Relaxed structures from a DFT study of iPrOH adsorbed on Ge(100)-(2×1), with one Cl on each dimer atom

They can include metastable forms and reference structures, such as a clean host or a free molecule. Learned potentials proposed many of the starting structures, and made any amorphous part.

A slab (C3Cl8Ge56H24O), relaxed in r2SCAN+rVV10 with the first 32 atoms held:
92
Lattice="11.3135 0 0 0 11.3135 0 0 0 32" pbc="T T F"
H 3.676 0.848 5.005
H 9.331 0.846 5
H 4.809 1.98 5.005
H 10.467 1.982 5
H 0.846 3.675 5
H 6.505 3.676 5.005
H 1.982 4.811 5
H 7.637 4.809 5.005
H 3.675 6.503 5
H 9.333 6.505 5.005
H 4.811 7.639 5
H 10.465 7.637 5.005
H 0.848 9.333 5.005
H 6.503 9.331 5
H 1.98 10.465 5.005
H 7.639 10.467 5
Ge 2.828 0 5.937
Ge 8.485 0 5.937
Ge 0 2.828 5.937
Ge 5.657 2.828 5.937
Ge 2.828 5.657 5.937
Ge 8.485 5.657 5.937
Ge 0 8.485 5.937
Ge 5.657 8.485 5.937
Ge 1.414 1.414 7.351
Ge 7.071 1.414 7.351
Ge 4.243 4.243 7.351
Ge 9.899 4.243 7.351
Ge 1.414 7.071 7.351
Ge 7.071 7.071 7.351
Ge 4.243 9.899 7.351
Ge 9.899 9.899 7.351
Ge 11.293 0.024 8.757
Ge 2.804 2.848 8.757
Ge 8.505 2.811 8.758
Ge 0.017 5.637 8.758
Ge 5.639 5.677 8.758
Ge 2.853 8.465 8.757
Ge 8.465 8.503 8.758
Ge 5.677 11.288 8.756
Ge 4.237 1.407 10.081
Ge 7.073 4.245 10.095
Ge 9.897 7.069 10.096
Ge 1.42 9.904 10.083
Ge 9.898 1.419 10.246
Ge 1.408 4.244 10.246
Ge 4.247 7.07 10.248
Ge 7.071 9.894 10.248
Ge 5.649 2.819 11.444
Ge 0.007 8.492 11.448
Ge 2.828 -0.001 11.468
Ge 8.482 5.661 11.483
Ge 11.302 2.839 11.711
Ge 2.83 5.654 11.694
Ge 5.667 8.475 11.714
Ge 8.487 11.311 11.695
Ge 1.472 1.356 13.008
Ge 7 1.481 12.987
Ge 4.32 4.175 12.986
Ge 9.82 4.32 13.038
Ge 7.145 6.996 13.047
Ge 1.348 7.14 12.99
Ge 9.964 9.822 12.991
Ge 4.183 9.958 13.011
Ge 5.13 0.529 14.249
Ge 3.354 2.309 14.245
Ge 0.519 10.788 14.245
Ge 7.949 3.325 14.285
Ge 6.151 5.135 14.299
Ge 10.814 6.19 14.285
Ge 9.006 7.987 14.302
Ge 2.299 9.012 14.251
Cl 8.636 2.455 16.148
Cl 5.213 5.803 16.122
Cl 8.363 8.896 16.146
Cl 0.351 5.523 16.163
Cl 5.599 0.058 16.298
Cl 2.872 2.772 16.292
Cl 2.764 8.552 16.302
Cl 0.062 11.27 16.295
O 8.466 5.634 16.598
H 9.157 4.964 16.684
H 7.327 6.756 17.819
C 8.085 5.983 17.953
H 6.667 4.353 18.09
H 9.724 7.381 18.173
C 7.484 4.785 18.665
C 9.273 6.548 18.711
H 8.242 4.013 18.822
H 10.034 5.778 18.858
H 7.102 5.083 19.643
H 8.957 6.899 19.695

A slab (C3Cl8Ge56H24O), relaxed in r2SCAN+rVV10 with the first 32 atoms held:
92
Lattice="11.3135 0 0 0 11.3135 0 0 0 32" pbc="T T F"
H 3.676 0.848 5.005
H 9.331 0.846 5
H 4.809 1.98 5.005
H 10.467 1.982 5
H 0.846 3.675 5
H 6.505 3.676 5.005
H 1.982 4.811 5
H 7.637 4.809 5.005
H 3.675 6.503 5
H 9.333 6.505 5.005
H 4.811 7.639 5
H 10.465 7.637 5.005
H 0.848 9.333 5.005
H 6.503 9.331 5
H 1.98 10.465 5.005
H 7.639 10.467 5
Ge 2.828 0 5.937
Ge 8.485 0 5.937
Ge 0 2.828 5.937
Ge 5.657 2.828 5.937
Ge 2.828 5.657 5.937
Ge 8.485 5.657 5.937
Ge 0 8.485 5.937
Ge 5.657 8.485 5.937
Ge 1.414 1.414 7.351
Ge 7.071 1.414 7.351
Ge 4.243 4.243 7.351
Ge 9.899 4.243 7.351
Ge 1.414 7.071 7.351
Ge 7.071 7.071 7.351
Ge 4.243 9.899 7.351
Ge 9.899 9.899 7.351
Ge 11.292 0.025 8.754
Ge 8.504 2.815 8.758
Ge 2.801 2.85 8.755
Ge 0.014 5.639 8.762
Ge 5.643 5.676 8.759
Ge 2.855 8.463 8.754
Ge 8.467 8.499 8.762
Ge 5.679 11.286 8.755
Ge 4.236 1.407 10.072
Ge 7.077 4.248 10.103
Ge 9.891 7.063 10.111
Ge 1.419 9.904 10.074
Ge 9.899 1.422 10.243
Ge 1.408 4.245 10.248
Ge 4.25 7.069 10.244
Ge 7.073 9.891 10.248
Ge 5.645 2.818 11.436
Ge 0.013 8.494 11.446
Ge 2.828 -0.001 11.454
Ge 8.481 5.652 11.514
Ge 8.481 0.009 11.688
Ge 11.302 2.837 11.713
Ge 2.837 5.653 11.692
Ge 5.666 8.472 11.713
Ge 1.484 1.357 12.996
Ge 7.001 1.496 12.98
Ge 4.33 4.177 12.984
Ge 1.36 7.143 12.985
Ge 9.982 9.854 12.979
Ge 4.183 9.965 12.994
Ge 9.831 4.303 13.07
Ge 7.131 7.001 13.072
Ge 5.137 0.526 14.238
Ge 3.359 2.31 14.241
Ge 9.042 7.994 14.247
Ge 2.312 9.014 14.247
Ge 0.538 10.796 14.248
Ge 7.953 3.319 14.314
Ge 6.153 5.122 14.326
Ge 10.83 6.192 14.275
Cl 8.533 2.357 16.15
Cl 0.284 5.736 16.234
Cl 5.156 5.677 16.153
Cl 8.57 8.729 16.239
Cl 2.817 2.766 16.274
Cl 2.817 8.565 16.291
Cl 0.07 11.29 16.29
Cl 5.616 11.299 16.267
O 8.343 5.544 16.72
H 8.647 6.458 16.782
H 7.353 4.304 17.972
C 8.065 5.127 18.078
H 9.82 3.864 18.154
H 6.546 6.649 18.355
C 9.33 4.628 18.754
H 10.032 5.453 18.899
C 7.428 6.26 18.862
H 8.143 7.077 18.992
H 9.093 4.207 19.734
H 7.136 5.915 19.856

A slab (C3Cl8Ge56H24O), relaxed in r2SCAN+rVV10 with the first 32 atoms held:
92
Lattice="11.3135 0 0 0 11.3135 0 0 0 32" pbc="T T F"
H 3.676 0.848 5.005
H 9.331 0.846 5
H 4.809 1.98 5.005
H 10.467 1.982 5
H 0.846 3.675 5
H 6.505 3.676 5.005
H 1.982 4.811 5
H 7.637 4.809 5.005
H 3.675 6.503 5
H 9.333 6.505 5.005
H 4.811 7.639 5
H 10.465 7.637 5.005
H 0.848 9.333 5.005
H 6.503 9.331 5
H 1.98 10.465 5.005
H 7.639 10.467 5
Ge 2.828 0 5.937
Ge 8.485 0 5.937
Ge 0 2.828 5.937
Ge 5.657 2.828 5.937
Ge 2.828 5.657 5.937
Ge 8.485 5.657 5.937
Ge 0 8.485 5.937
Ge 5.657 8.485 5.937
Ge 1.414 1.414 7.351
Ge 7.071 1.414 7.351
Ge 4.243 4.243 7.351
Ge 9.899 4.243 7.351
Ge 1.414 7.071 7.351
Ge 7.071 7.071 7.351
Ge 4.243 9.899 7.351
Ge 9.899 9.899 7.351
Ge 11.294 0.018 8.758
Ge 2.809 2.848 8.757
Ge 8.504 2.809 8.756
Ge 0.019 5.638 8.758
Ge 5.637 5.677 8.757
Ge 2.848 8.466 8.757
Ge 8.466 8.504 8.758
Ge 5.676 11.294 8.757
Ge 4.242 1.413 10.092
Ge 7.07 4.243 10.091
Ge 9.899 7.07 10.094
Ge 1.414 9.897 10.094
Ge 9.899 1.415 10.241
Ge 1.415 4.244 10.242
Ge 4.242 7.072 10.242
Ge 7.07 9.899 10.242
Ge 5.656 2.829 11.464
Ge 8.482 5.656 11.466
Ge 0 8.483 11.47
Ge 2.828 11.312 11.466
Ge 8.486 0 11.694
Ge -0.001 2.829 11.694
Ge 2.828 5.659 11.697
Ge 5.656 8.485 11.697
Ge 1.477 1.351 13.004
Ge 7.007 1.477 13.004
Ge 4.306 4.181 13.007
Ge 9.841 4.312 13.006
Ge 7.134 7.009 13.009
Ge 1.351 7.134 13.015
Ge 9.961 9.837 13.007
Ge 4.18 9.963 13.011
Ge 7.964 3.353 14.249
Ge 5.134 0.526 14.262
Ge 3.349 2.308 14.257
Ge 6.179 5.136 14.262
Ge 10.791 6.18 14.271
Ge 9.009 7.963 14.26
Ge 2.306 9.009 14.265
Ge 0.522 10.793 14.258
Cl 5.65 0.009 16.285
Cl 11.311 0.014 16.276
Cl 2.82 2.83 16.275
Cl 8.473 2.793 16.273
Cl 5.669 5.642 16.289
Cl 11.24 5.639 16.298
Cl 2.816 8.485 16.286
Cl 8.483 8.487 16.278
H 0.039 2.809 17.653
H 9.631 4.088 18.468
C 11.209 2.962 18.734
H 9.505 1.621 18.829
O 10.465 4.168 18.941
H 1.736 4.054 18.959
H 11.054 0.849 19.179
H 1.885 2.309 19.244
C 10.474 1.765 19.314
C 1.243 3.18 19.387
H 10.304 1.914 20.382
H 1.116 3.348 20.458

A slab (C3Cl8Ge56H24O), relaxed in r2SCAN+rVV10 with the first 32 atoms held:
92
Lattice="11.3135 0 0 0 11.3135 0 0 0 32" pbc="T T F"
H 3.676 0.848 5.005
H 9.331 0.846 5
H 4.809 1.98 5.005
H 10.467 1.982 5
H 0.846 3.675 5
H 6.505 3.676 5.005
H 1.982 4.811 5
H 7.637 4.809 5.005
H 3.675 6.503 5
H 9.333 6.505 5.005
H 4.811 7.639 5
H 10.465 7.637 5.005
H 0.848 9.333 5.005
H 6.503 9.331 5
H 1.98 10.465 5.005
H 7.639 10.467 5
Ge 2.828 0 5.937
Ge 8.485 0 5.937
Ge 0 2.828 5.937
Ge 5.657 2.828 5.937
Ge 2.828 5.657 5.937
Ge 8.485 5.657 5.937
Ge 0 8.485 5.937
Ge 5.657 8.485 5.937
Ge 1.414 1.414 7.351
Ge 7.071 1.414 7.351
Ge 4.243 4.243 7.351
Ge 9.899 4.243 7.351
Ge 1.414 7.071 7.351
Ge 7.071 7.071 7.351
Ge 4.243 9.899 7.351
Ge 9.899 9.899 7.351
Ge 11.294 0.019 8.757
Ge 2.809 2.848 8.757
Ge 8.504 2.81 8.757
Ge 0.019 5.638 8.758
Ge 5.637 5.677 8.757
Ge 2.848 8.466 8.757
Ge 8.466 8.504 8.758
Ge 5.676 11.294 8.758
Ge 4.241 1.414 10.093
Ge 7.07 4.242 10.092
Ge 9.899 7.07 10.095
Ge 1.415 9.899 10.093
Ge 9.9 1.416 10.242
Ge 1.415 4.243 10.243
Ge 4.242 7.072 10.242
Ge 7.071 9.899 10.242
Ge 2.828 0 11.468
Ge 5.654 2.83 11.466
Ge 8.483 5.655 11.467
Ge 0.002 8.485 11.467
Ge 8.486 0.001 11.694
Ge 0 2.829 11.697
Ge 2.829 5.659 11.697
Ge 5.655 8.487 11.697
Ge 1.478 1.352 13.01
Ge 7.007 1.478 13.005
Ge 4.305 4.181 13.01
Ge 9.843 4.312 13.009
Ge 7.134 7.011 13.008
Ge 1.353 7.136 13.011
Ge 9.964 9.839 13.005
Ge 4.181 9.965 13.011
Ge 5.134 0.526 14.264
Ge 3.349 2.309 14.265
Ge 7.964 3.354 14.251
Ge 6.181 5.137 14.262
Ge 10.794 6.184 14.269
Ge 9.01 7.966 14.255
Ge 2.307 9.009 14.264
Ge 0.522 10.792 14.263
Cl 5.651 0.002 16.285
Cl 2.823 2.836 16.281
Cl 8.456 2.79 16.278
Cl 5.678 5.642 16.291
Cl 11.255 5.653 16.294
Cl 2.821 8.48 16.284
Cl 8.484 8.503 16.271
Cl 0.001 11.311 16.284
H 8.594 5.739 17.748
H 9.666 3.866 18.526
C 8.779 5.581 18.821
H 7.242 4.064 18.992
O 9.886 4.686 18.979
H 10.097 7.278 18.957
H 6.685 5.699 19.35
C 9.203 6.891 19.447
H 8.408 7.633 19.359
C 7.525 5.01 19.46
H 7.694 4.833 20.524
H 9.425 6.743 20.506

A slab (C3Cl8Ge56H24O), relaxed in r2SCAN+rVV10 with the first 32 atoms held:
92
Lattice="11.3135 0 0 0 11.3135 0 0 0 32" pbc="T T F"
H 3.676 0.848 5.005
H 9.331 0.846 5
H 4.809 1.98 5.005
H 10.467 1.982 5
H 0.846 3.675 5
H 6.505 3.676 5.005
H 1.982 4.811 5
H 7.637 4.809 5.005
H 3.675 6.503 5
H 9.333 6.505 5.005
H 4.811 7.639 5
H 10.465 7.637 5.005
H 0.848 9.333 5.005
H 6.503 9.331 5
H 1.98 10.465 5.005
H 7.639 10.467 5
Ge 2.828 0 5.937
Ge 8.485 0 5.937
Ge 0 2.828 5.937
Ge 5.657 2.828 5.937
Ge 2.828 5.657 5.937
Ge 8.485 5.657 5.937
Ge 0 8.485 5.937
Ge 5.657 8.485 5.937
Ge 1.414 1.414 7.351
Ge 7.071 1.414 7.351
Ge 4.243 4.243 7.351
Ge 9.899 4.243 7.351
Ge 1.414 7.071 7.351
Ge 7.071 7.071 7.351
Ge 4.243 9.899 7.351
Ge 9.899 9.899 7.351
Ge 11.3 0.014 8.76
Ge 2.81 2.844 8.76
Ge 8.503 2.814 8.755
Ge 0.013 5.643 8.755
Ge 5.639 5.678 8.757
Ge 2.849 8.469 8.756
Ge 8.464 8.503 8.761
Ge 5.675 11.29 8.753
Ge 4.233 1.392 10.093
Ge 7.086 4.263 10.095
Ge 9.891 7.066 10.101
Ge 1.433 9.907 10.104
Ge 9.892 1.409 10.232
Ge 1.41 4.25 10.234
Ge 4.259 7.09 10.24
Ge 7.05 9.885 10.244
Ge 5.666 2.819 11.428
Ge 8.44 5.71 11.504
Ge 0.007 8.485 11.455
Ge 2.868 11.277 11.512
Ge 11.303 2.831 11.673
Ge 2.829 5.681 11.672
Ge 5.646 8.494 11.742
Ge 8.472 11.301 11.678
Ge 4.291 4.165 12.942
Ge 1.462 1.352 12.964
Ge 6.984 1.457 12.988
Ge 9.825 4.314 12.967
Ge 1.36 7.142 13.008
Ge 9.953 9.832 12.983
Ge 7.103 7.069 13.139
Ge 4.19 9.921 13.148
Ge 3.325 2.319 14.209
Ge 7.998 3.29 14.244
Ge 6.188 5.06 14.178
Ge 10.81 6.149 14.235
Ge 0.485 10.827 14.233
Ge 5.115 0.562 14.297
Ge 9.077 7.963 14.294
Ge 2.23 9.024 14.316
Cl 5.628 8.354 15.292
H 5.426 6.639 15.814
O 5.435 5.597 15.852
Cl 11.307 0.146 16.233
Cl 8.565 2.709 16.248
Cl 2.828 2.915 16.232
Cl 11.286 5.547 16.256
Cl 5.627 0.37 16.381
Cl 2.382 8.508 16.404
Cl 8.943 8.573 16.357
H 7.936 5.444 16.842
H 5.862 4.021 17.088
C 5.825 5.107 17.208
C 7.168 5.68 17.581
H 7.107 6.763 17.689
H 3.751 5.132 17.792
C 4.708 5.522 18.133
H 4.65 6.611 18.192
H 7.493 5.25 18.53
H 4.91 5.135 19.133
